Relaxed point defects in NiZnSi2O6 (Pbca)

Each is one defect in a periodic cell, named by the atoms that it adds and removes. Nearby atoms may have rearranged, and its site needn't be the most stable one. Unless it was free, the lattice is the bulk crystal's, which may come from another functional.

One Ni vacancy (Ni15O96Si32Zn16, net moment 4 μB), relaxed in r2SCAN+U:
159
Lattice="0 8.9801 -5.2608 0 8.9801 5.2608 18.1183 0 0" pbc="T T T"
O 3.354 8.994 -4.752
Zn 11.338 9.038 -4.721
O 7.906 9.008 -4.209
O 1.124 10.497 -4.109
Si 17.611 10.494 -4.121
Si 8.582 10.414 -3.809
O 10.215 10.46 -3.816
O 16.892 9.115 -3.697
O 5.54 11.125 -3.586
O 3.504 6.84 -3.389
Zn 2.178 9.046 -3.195
Ni 2.309 12.119 -3.163
O 10.073 7.189 -3.062
Ni 6.814 7.597 -3.13
O 12.502 9.016 -3.134
Si 13.145 7.544 -3.049
O 14.771 7.49 -3.023
O 17.164 11.629 -3.017
O 12.413 11.987 -3.041
Si 14.038 12.034 -3.048
O 3.357 10.446 -2.262
Si 4.976 10.362 -2.286
O 8.126 10.708 -2.26
Si 4.084 5.93 -2.173
O 5.709 6.005 -2.197
O 0.959 6.352 -2.226
O 5.662 8.877 -2.163
O 3.415 4.473 -2.137
Zn 11.244 4.46 -2.105
Ni 15.856 5.879 -2.087
Zn 15.872 8.932 -2.067
Ni 11.341 10.367 -2.106
Zn 11.261 13.386 -2.095
O 3.534 13.52 -2.127
O 12.59 6.715 -1.77
O 14.586 11.174 -1.782
O 7.787 4.358 -1.601
O 7.908 7.571 -1.561
O 1.197 8.868 -1.555
O 7.962 13.262 -1.645
O 1.133 3.025 -1.484
Si 17.618 3.021 -1.496
Si 9.575 7.535 -1.546
O 1.16 12.031 -1.489
Si 17.642 12.017 -1.492
Si 8.525 2.991 -1.171
O 10.164 3.024 -1.189
Si 8.584 11.889 -1.198
O 10.223 11.911 -1.168
O 16.894 4.393 -1.067
Si 0.489 7.487 -1.129
O 16.977 7.497 -1.145
O 10.282 8.889 -1.059
O 16.903 13.381 -1.062
O 5.516 2.281 -0.961
O 5.539 11.046 -0.907
O 3.585 6.598 -0.756
O 3.66 15.657 -0.765
Zn 6.793 9.029 -0.555
Ni 2.251 10.354 -0.554
Ni 2.25 1.393 -0.536
Zn 2.26 4.419 -0.549
O 12.439 4.507 -0.529
Ni 6.796 5.793 -0.527
O 9.975 6.366 -0.462
O 14.72 8.994 -0.481
Zn 2.352 13.405 -0.549
O 12.418 13.489 -0.508
O 12.42 1.522 -0.402
Si 14.045 1.48 -0.421
O 17.154 1.89 -0.392
Si 13.128 5.957 -0.424
O 14.755 5.991 -0.39
O 12.423 10.487 -0.391
Si 14.048 10.455 -0.414
O 17.18 10.876 -0.396
Si 13.119 14.937 -0.42
O 14.747 14.965 -0.389
O 9.886 15.409 -0.425
O 8.093 2.549 0.348
O 8.089 11.426 0.307
O 3.384 3.007 0.402
Si 5.016 3.019 0.394
O 0.959 7.112 0.4
O 3.343 11.877 0.357
Si 4.978 11.878 0.41
O 0.965 16.097 0.406
Ni 11.318 3.112 0.507
Si 4.06 7.536 0.478
O 5.719 7.524 0.489
Ni 15.854 7.603 0.545
O 3.394 8.988 0.454
Ni 11.298 12.102 0.526
Si 4.079 16.542 0.525
Ni 15.856 16.589 0.545
O 5.707 4.464 0.58
Zn 15.865 4.562 0.563
Zn 11.346 9.04 0.55
O 5.563 13.335 0.583
Zn 15.862 13.538 0.562
O 5.698 16.61 0.641
O 14.594 2.341 0.845
O 14.581 11.334 0.846
O 12.589 6.813 0.852
O 12.583 15.794 0.855
O 1.258 4.616 1.093
O 7.935 6.006 1.119
Si 9.566 5.981 1.089
O 7.802 8.997 1.106
Si 17.618 10.477 1.136
O 1.273 13.591 1.06
Si 9.495 15.048 1.124
O 1.129 10.451 1.154
O 7.881 15.139 1.325
O 10.292 4.608 1.504
Si 0.51 5.979 1.511
O 16.996 5.967 1.491
Si 8.554 10.406 1.496
O 10.182 10.413 1.481
O 10.2 13.642 1.517
Si 0.517 14.945 1.497
O 17.001 14.938 1.485
O 16.881 9.108 1.556
O 5.507 10.964 1.651
O 3.496 6.905 1.875
Zn 6.81 13.613 1.946
O 14.701 4.518 2.147
Ni 6.787 7.621 2.073
Zn 2.238 9.031 2.076
O 12.508 9.015 2.131
Ni 2.274 12.072 2.08
O 14.689 13.511 2.145
Zn 6.825 4.638 2.209
O 10.07 7.11 2.175
Si 13.145 7.539 2.216
O 14.77 7.481 2.243
O 17.162 11.616 2.235
O 12.389 12.013 2.22
Si 14.02 12.05 2.212
O 5.779 6.172 2.896
O 0.964 6.37 3.04
Si 4.963 10.376 3.047
O 3.335 10.456 3.033
O 8.075 10.84 2.985
Si 4.169 6.029 3.087
Ni 15.855 5.877 3.18
O 5.584 8.898 3.227
Zn 15.87 8.924 3.19
Ni 11.334 10.382 3.157
O 12.584 6.707 3.491
O 7.963 7.734 3.535
O 14.573 11.188 3.473
Si 9.574 7.547 3.677
O 1.205 8.881 3.713
Si 0.496 7.502 4.14
O 16.981 7.505 4.123
O 10.345 8.878 4.149
Zn 6.817 8.749 4.734
O 14.713 8.996 4.77
